Relaxed surfaces of Li2Ag8Mg5Pb5S20 (I-4)

Miller indices refer to the conventional cell with roughly a = 12.1 Å, c = 10.8 Å. A slab's termination, or an adsorbate's site, needn't be the most stable one. Unless it was free, the lattice is the bulk crystal's, which may come from another functional.

A (001) slab (16 Ag, 4 Li, 10 Mg, 10 Pb and 40 S atoms), relaxed in r2SCAN+rVV10 with the first 20 atoms held:
80
Lattice="11.9209 0 0 0 11.9209 0 0 0 25.4527" pbc="T T F"
S 3.543 1.212 12.711
S 10.769 3.566 12.742
S 1.152 8.355 12.742
S 8.378 10.708 12.711
S 5.96 5.96 12.815
Li 5.96 0 12.903
Pb 9.519 1.18 12.886
Ag 1.194 2.393 12.882
Pb 4.781 3.558 12.92
Ag 8.354 4.767 12.924
Pb 0 5.96 12.903
Ag 3.567 7.154 12.924
Pb 7.14 8.362 12.92
Ag 10.727 9.527 12.882
Pb 2.402 10.741 12.886
S 0 0 12.991
S 7.173 2.417 13.095
S 2.394 4.809 13.064
S 9.526 7.112 13.064
S 4.748 9.504 13.095
S 2.692 4.756 6.987
S 7.092 2.362 7.13
Pb 10.685 9.487 7.202
S 11.616 0.088 7.282
S 10.925 3.787 7.313
Pb 3.678 7.224 7.296
S 3.3 0.962 7.357
Ag 9.42 1.287 7.447
Ag 4.817 3.509 7.381
Pb 5.865 11.881 7.446
Pb 1.188 2.444 7.502
Pb 8.392 4.687 7.467
S 6.256 6.186 7.459
S 1.254 8.361 7.533
S 8.16 10.58 7.544
Li 0.555 5.816 7.648
Ag 7.232 8.368 7.6
Ag 2.059 10.734 7.558
Li 11.735 0.002 9.836
S 10.643 9.43 9.916
Ag 2.443 4.773 10.037
Mg 3.534 1.165 10.095
S 9.471 1.265 10.118
S 1.231 2.434 10.123
Ag 7.126 2.38 10.145
S 4.822 3.579 10.076
Mg 10.781 3.603 10.092
S 8.425 4.862 10.144
S 0.069 5.947 10.068
Mg 5.988 5.95 10.092
S 3.638 7.098 10.051
Ag 9.548 7.162 10.142
Mg 1.144 8.345 10.082
Mg 8.363 10.756 10.103
S 5.879 11.91 10.135
S 7.038 8.379 10.205
Ag 4.75 9.507 10.2
S 2.468 10.641 10.151
Mg 0.05 0.045 15.512
Mg 6.992 2.257 15.572
Mg 2.291 4.487 15.564
S 2.978 6.994 15.634
Mg 9.696 7.52 15.595
Mg 4.886 9.785 15.601
Ag 3.605 1.163 15.664
S 9.578 1.182 15.704
S 4.721 3.517 15.744
S 8.565 4.293 15.674
Ag 0.991 8.434 15.741
S 7.361 8.739 15.671
S 2.403 10.762 15.681
Ag 8.417 10.905 15.692
S 6.062 0.012 15.762
S 1.151 2.323 15.824
Ag 10.879 3.495 15.77
Li 5.827 5.807 15.818
S 11.863 5.958 15.757
S 10.777 9.74 15.884
S 8.114 5.941 16.773
S 4.491 7.636 16.833

A (001) slab (16 Ag, 4 Li, 10 Mg, 10 Pb and 40 S atoms), relaxed in r2SCAN+rVV10 with the first 40 atoms held:
80
Lattice="11.9209 0 0 0 11.9209 0 0 0 22.9119" pbc="T T F"
S 1.236 2.433 10.148
S 4.821 3.578 10.126
Mg 10.757 3.575 10.15
Ag 2.391 4.773 10.129
S 0 5.96 10.104
Ag 9.53 7.148 10.129
Mg 1.164 8.346 10.15
S 7.1 8.343 10.126
S 10.685 9.488 10.148
Li 0 0 10.153
S 5.96 0 10.201
Mg 3.575 1.164 10.155
S 9.488 1.236 10.157
Ag 7.148 2.391 10.176
S 8.343 4.821 10.179
Mg 5.96 5.96 10.153
S 3.578 7.1 10.179
Ag 4.773 9.53 10.176
S 2.433 10.685 10.157
Mg 8.346 10.757 10.155
S 3.543 1.212 12.711
S 10.769 3.566 12.742
S 1.152 8.355 12.742
S 8.378 10.708 12.711
S 5.96 5.96 12.815
Li 5.96 0 12.903
Pb 9.519 1.18 12.886
Ag 1.194 2.393 12.882
Pb 4.781 3.558 12.92
Ag 8.354 4.767 12.924
Pb 0 5.96 12.903
Ag 3.567 7.154 12.924
Pb 7.14 8.362 12.92
Ag 10.727 9.527 12.882
Pb 2.402 10.741 12.886
S 0 0 12.991
S 7.173 2.417 13.095
S 2.394 4.809 13.064
S 9.526 7.112 13.064
S 4.748 9.504 13.095
S 2.514 4.703 6.981
S 9.407 7.218 6.981
S 7.071 2.421 7.141
S 4.85 9.5 7.141
S 0 0 7.267
Ag 4.775 3.565 7.345
Ag 7.146 8.356 7.345
Ag 9.532 1.195 7.448
S 5.96 5.96 7.446
Ag 2.389 10.726 7.448
Pb 5.96 0 7.544
S 3.559 1.12 7.46
Pb 1.194 2.418 7.519
S 10.691 3.528 7.488
Pb 8.364 4.801 7.518
Pb 3.557 7.119 7.518
S 1.23 8.393 7.488
Pb 10.727 9.503 7.519
S 8.362 10.801 7.46
Li 0 5.96 7.554
Mg 0 0 15.51
Li 5.96 5.96 15.498
Mg 7.139 2.374 15.583
Mg 2.396 4.804 15.578
Mg 9.525 7.117 15.578
Mg 4.782 9.546 15.583
S 5.96 0 15.691
S 9.514 1.098 15.715
Ag 3.583 1.181 15.665
S 1.104 2.425 15.655
S 4.705 3.482 15.714
Ag 10.744 3.572 15.697
S 8.48 4.698 15.731
S 3.441 7.223 15.731
Ag 1.177 8.349 15.697
S 7.216 8.439 15.714
S 10.817 9.496 15.655
Ag 8.338 10.74 15.665
S 2.407 10.823 15.715
S 0 5.96 15.762

A (120) slab (32 Ag, 8 Li, 20 Mg, 20 Pb and 80 S atoms), relaxed in r2SCAN+rVV10 with the first 40 atoms held:
160
Lattice="11.0017 0 0 0 26.6559 0 0 0 25.0653" pbc="T T F"
S 10.997 5.314 12.524
S 0.026 10.688 12.541
S 8.443 18.656 12.548
S 8.412 23.999 12.547
S 0.049 0 12.587
Li 2.75 0 12.587
S 5.452 0 12.587
Pb 8.251 0 12.587
Mg 0.003 2.655 12.613
S 2.558 2.704 12.584
Ag 5.478 2.67 12.594
S 8.412 2.657 12.628
Ag 2.729 5.334 12.578
S 5.475 5.377 12.612
Pb 8.268 5.35 12.577
S 2.589 7.956 12.578
Ag 5.524 7.99 12.591
S 8.443 8 12.626
Mg 10.999 7.971 12.576
S 5.506 10.599 12.605
Ag 2.771 10.653 12.584
Pb 8.235 10.652 12.568
Mg 0 13.328 12.587
S 2.662 13.328 12.587
Li 5.501 13.328 12.587
S 8.34 13.328 12.587
S 0.026 15.968 12.633
Ag 2.771 16.003 12.59
Pb 8.235 16.004 12.606
S 5.506 16.057 12.57
S 2.589 18.7 12.596
Ag 5.524 18.666 12.583
Mg 10.999 18.685 12.598
Ag 2.729 21.322 12.596
S 5.475 21.279 12.562
Pb 8.268 21.306 12.598
Mg 0.003 24.001 12.561
S 2.558 23.952 12.59
Ag 5.478 23.986 12.58
S 10.997 21.342 12.65
S 8.717 18.562 6.664
S 8.489 2.667 7.05
S 2.392 8.028 7.043
S 8.537 8.008 6.991
S 2.301 18.914 6.989
S 2.577 2.826 7.126
Pb 7.962 5.347 7.117
Pb 8.007 10.61 7.139
S 2.652 13.09 7.114
S 8.335 13.401 7.114
Pb 8.101 16.044 7.145
Pb 8.045 21.233 7.077
S 2.337 23.737 7.08
Pb 7.968 26.643 7.064
Ag 2.626 10.565 7.236
Ag 2.698 0.075 7.325
Ag 2.623 5.408 7.269
S 5.183 5.496 7.332
Li 2.703 15.802 7.306
S 5.417 16.215 7.272
Ag 2.459 21.321 7.289
S 8.638 23.901 7.287
S 5.218 26.515 7.304
S 0.196 0.196 7.437
Li 5.083 2.546 7.422
S 5.217 10.429 7.352
Ag 5.377 13.471 7.392
Ag 5.223 18.736 7.376
S 5.42 21.329 7.355
Ag 5.207 23.95 7.394
Mg 10.974 2.767 7.503
S 0.104 5.343 7.46
Ag 5.414 7.966 7.456
Mg 10.932 7.991 7.522
S 0.07 10.695 7.452
Mg 10.983 13.249 7.513
S 0.166 15.736 7.469
Mg 0.004 18.16 7.498
Mg 0.021 24.428 7.588
Pb 2.721 7.999 9.745
Li 8.242 8.028 9.747
Pb 2.674 18.642 9.656
S 8.038 0.078 9.768
Pb 2.727 2.64 9.807
Ag 8.18 2.662 9.804
S 8.029 5.253 9.8
S 8.03 10.678 9.802
Pb 2.831 13.327 9.76
S 2.978 15.964 9.837
S 8.095 16.058 9.784
Ag 8.207 18.642 9.815
S 8.246 21.218 9.762
Pb 2.742 24.008 9.782
Mg 5.485 -0.002 9.911
Mg 5.482 5.333 9.904
Mg 5.507 10.662 9.927
Ag 8.227 13.34 9.855
Mg 5.527 15.981 9.861
S 10.909 18.65 9.947
Mg 5.543 21.319 9.901
Ag 8.293 23.989 9.889
Ag 0.025 0.045 10.014
S 10.952 2.611 10.024
S 5.466 2.681 9.988
Ag 10.94 5.347 9.973
S 10.923 8.082 10.021
Ag 10.975 10.668 9.994
S 10.997 13.25 10.031
S 5.519 13.322 10.004
Ag 0.052 15.92 10.028
S 5.589 18.701 10.047
S 2.799 21.342 10.046
S 0.003 24.073 10.026
S 2.948 -0.002 10.079
S 2.901 5.329 10.098
S 5.572 7.966 10.119
S 2.933 10.658 10.136
S 5.566 23.938 10.081
Li 10.948 21.25 10.216
Mg 5.728 15.651 15.043
Mg 5.527 21.404 15.048
Mg 5.527 0.076 15.051
S 5.625 2.717 15.142
Mg 5.58 5.326 15.073
Li 10.605 5.399 15.109
S 3.001 10.643 15.107
Mg 5.565 10.613 15.057
Li 8.096 18.35 15.112
S 5.664 18.867 15.111
S 5.559 23.979 15.115
Ag 10.867 0.049 15.182
Pb 2.591 2.604 15.242
S 10.844 2.56 15.231
Ag 8.216 2.676 15.237
S 2.99 5.295 15.183
S 5.644 7.962 15.158
S 10.828 8.064 15.232
Ag 10.919 10.6 15.177
S 10.855 13.158 15.183
Pb 3.026 18.505 15.199
S 10.477 19.114 15.184
S 2.856 21.209 15.227
S 10.775 24.181 15.217
Pb 2.566 7.972 15.298
Ag 8.213 8.005 15.274
S 5.624 13.162 15.257
Ag 8.214 13.225 15.26
Pb 2.735 13.38 15.273
Ag 10.903 15.691 15.345
Ag 10.915 21.588 15.276
S 8.069 21.66 15.348
Pb 2.592 24.068 15.262
Ag 8.113 24.109 15.257
S 8.127 5.339 15.353
S 8.079 10.662 15.361
S 8.156 15.86 15.361
S 8.011 26.605 15.37
S 3.108 0.011 15.591
S 3.443 16.001 15.783
S 0.612 17.869 16.32

A (110) slab (16 Ag, 4 Li, 10 Mg, 10 Pb and 40 S atoms), relaxed in r2SCAN+rVV10 with the first 33 atoms held:
80
Lattice="10.0654 0 0 -4.0529 9.2134 0 0 0 30.4324" pbc="T T F"
Ag 8.668 0.94 12.276
S 0.228 3.365 12.277
Mg 1.578 5.536 12.289
S 2.992 7.708 12.303
S 3.718 4.148 13.045
Ag 2.225 1.857 13.103
Pb 5.224 6.424 13.107
S -3.303 8.755 13.149
S 4.385 0.615 13.932
Mg 5.814 2.778 13.935
S 7.221 4.911 13.991
Ag -1.249 7.356 13.955
S 7.966 1.339 14.761
Pb -0.609 3.702 14.775
S 0.831 6.02 14.793
Ag 2.374 8.279 14.791
Mg 0 0 15.639
S 1.455 2.229 15.639
Li 3.006 4.607 15.639
S 4.558 6.984 15.639
Pb 3.633 0.933 16.503
S 5.176 3.185 16.486
Ag 6.622 5.506 16.488
S -1.982 7.83 16.518
Ag 7.236 1.819 17.323
S -1.203 4.261 17.346
Mg 0.202 6.44 17.344
S 1.588 8.587 17.287
S 9.344 0.502 18.13
Ag 0.804 2.785 18.176
S 2.3 5.073 18.233
Pb 3.777 7.368 18.172
S 5.851 5.842 18.975
S 1.896 2.372 7.188
S 4.157 6.674 7.214
Li 0.625 0.295 7.549
Mg 3.243 4.452 7.698
Pb 6.602 5.772 7.854
Ag 3.784 0.972 8.088
S -1.659 7.994 8.135
S 5.185 3.054 8.267
S -1.407 3.944 8.769
S 1.808 8.951 8.778
Ag 0.028 6.366 9.039
Mg 7.261 1.876 9.19
Pb 0.747 2.788 9.591
Ag 3.749 7.377 9.646
S 9.38 0.455 9.693
S 2.117 5.155 9.785
S 6.038 6.153 10.474
Ag 4.499 3.705 10.643
Mg -2.614 8.283 10.572
S 2.765 1.295 10.736
Li 8.038 4.604 11.191
Pb 0.978 9.205 11.312
S 6.621 2.306 11.561
S -0.574 6.907 11.557
Mg 4.428 3.678 19.018
Ag -2.614 8.332 18.996
S 2.946 1.593 19.137
S 6.515 2.202 19.728
S -0.479 6.946 19.741
Pb 8.005 4.623 19.966
Li 4.961 0.049 20.057
S 0.006 3.033 20.552
Ag 1.617 5.514 20.664
Mg 8.673 0.91 20.773
S 3.306 7.941 20.896
S -3.302 8.692 21.444
S 3.971 4.297 21.526
Ag 5.283 6.587 21.57
Pb 2.324 1.974 21.783
Mg -1.116 7.322 22.136
Ag 5.897 2.853 22.182
S 4.275 0.179 22.532
S 7.246 5.45 22.484
Ag -0.783 3.772 23.007
S 0.702 5.734 22.954
S 7.886 1.722 23.076
Pb 2.476 8.395 23.406

A (121) slab (24 Ag, 6 Li, 15 Mg, 15 Pb and 60 S atoms), relaxed in r2SCAN+rVV10 with the first 40 atoms held:
120
Lattice="10.0654 0 0 1.0467 16.1879 0 0 0 27.6554" pbc="T T F"
Pb 5.242 1.952 12.03
Pb 9.438 5.192 12.008
Pb 3.615 8.456 12.042
Pb 7.848 11.649 12.049
Pb 2.026 14.906 12.032
S 3.168 0.231 12.139
S 1.551 6.749 12.07
S 5.851 9.897 12.081
S 10.08 13.163 12.066
S 7.43 3.453 12.151
Mg 8.817 1.591 13.22
S 0.935 3.208 13.201
Mg 3.006 4.846 13.231
Mg 7.258 8.105 13.24
Mg 1.429 11.317 13.209
S 7.765 16.148 13.173
S 5.106 6.446 13.284
S 9.354 9.738 13.286
S 3.556 12.905 13.252
Mg 5.633 14.559 13.256
S 2.778 9.469 14.35
S 7.077 12.752 14.344
Ag 2.397 1.239 14.437
S 4.461 2.942 14.392
Ag 6.645 4.49 14.442
S 8.687 6.26 14.368
Ag 0.781 7.752 14.43
Li 5.033 10.973 14.431
Ag 9.261 14.224 14.413
S 1.203 15.917 14.353
Li 6.013 0.913 15.63
S 8.188 2.561 15.616
Ag 10.267 4.137 15.636
S 2.256 5.751 15.596
Ag 4.404 7.399 15.614
S 6.509 9.042 15.609
Ag 8.643 10.647 15.626
S 10.787 12.3 15.641
Ag 2.829 13.844 15.644
S 4.889 15.446 15.648
S 6.429 13.593 6.548
S 3.315 4.753 6.946
S 7.222 7.761 7.005
Pb 9.398 9.806 7.044
S 8.955 1.386 7.11
Pb 0.786 3.223 7.051
Pb 3.804 13.067 7.083
Pb 7.667 15.958 7.145
S 1.443 11.39 7.313
Pb 5.265 6.252 7.447
S 0.644 7.972 8.408
S 2.226 1.579 8.567
Mg 8.652 6.469 8.648
Mg 2.628 9.661 8.628
Mg 4.286 3.118 8.652
S 4.843 11.17 8.665
Mg 7.079 12.653 8.666
Mg 1.136 16.12 8.668
S 6.537 4.503 8.791
S 9.159 14.404 8.763
Li 8.148 2.495 9.238
S 10.06 4.517 9.288
S 4.136 7.69 9.33
S 2.749 14.294 9.349
S 5.662 1.123 9.359
Ag 2.166 5.93 9.424
S 8.458 10.73 9.443
Ag 6.414 9.097 9.464
Ag 10.747 12.363 9.586
Ag 4.809 15.696 9.58
Li 9.989 8.834 10.701
S 6.254 13.672 10.827
S 9.479 0.85 10.879
Ag 1.551 2.394 10.872
S 3.638 4.047 10.892
S 7.849 7.19 10.892
S 2.113 10.513 10.901
Ag 4.211 12.046 10.937
Ag 8.431 15.333 10.921
Ag 5.807 5.535 10.993
S 6.092 5.23 16.705
S 4.495 11.713 16.702
S 8.653 14.982 16.696
S 1.804 1.973 16.793
S 10.346 8.46 16.774
Pb 7.952 7.189 16.934
Pb 2.164 10.415 16.931
Pb 6.325 13.631 16.919
Pb 9.501 0.695 16.977
Pb 3.722 3.93 16.956
S 8.137 11.377 17.97
S 2.202 14.546 18.05
Mg 3.11 0.203 18.127
S 5.348 1.72 18.127
Mg 7.386 3.476 18.093
S 9.768 4.845 18.112
S 3.805 8.246 18.099
Mg 5.804 10.032 18.073
Mg 10.053 13.164 18.075
Mg 1.622 6.697 18.157
Ag 9.449 9.66 19.178
Ag 7.673 16.13 19.23
Ag 5.229 6.587 19.257
Ag 3.625 12.902 19.259
S 5.631 14.675 19.314
S 8.513 1.557 19.363
Li 0.685 2.891 19.384
S 3.268 5.144 19.401
S 7.077 8.212 19.38
S 1.447 11.367 19.356
Ag 3.801 2.778 19.938
Ag 8.769 6.226 19.981
S 6.779 4.908 20.12
Li 3.165 9.763 20.097
Ag 7.234 12.569 20.149
S 9.073 14.298 20.131
Ag 1.138 15.721 20.108
S 2.03 1.06 20.225
S 0.531 7.764 20.165
S 5.145 11.233 20.226
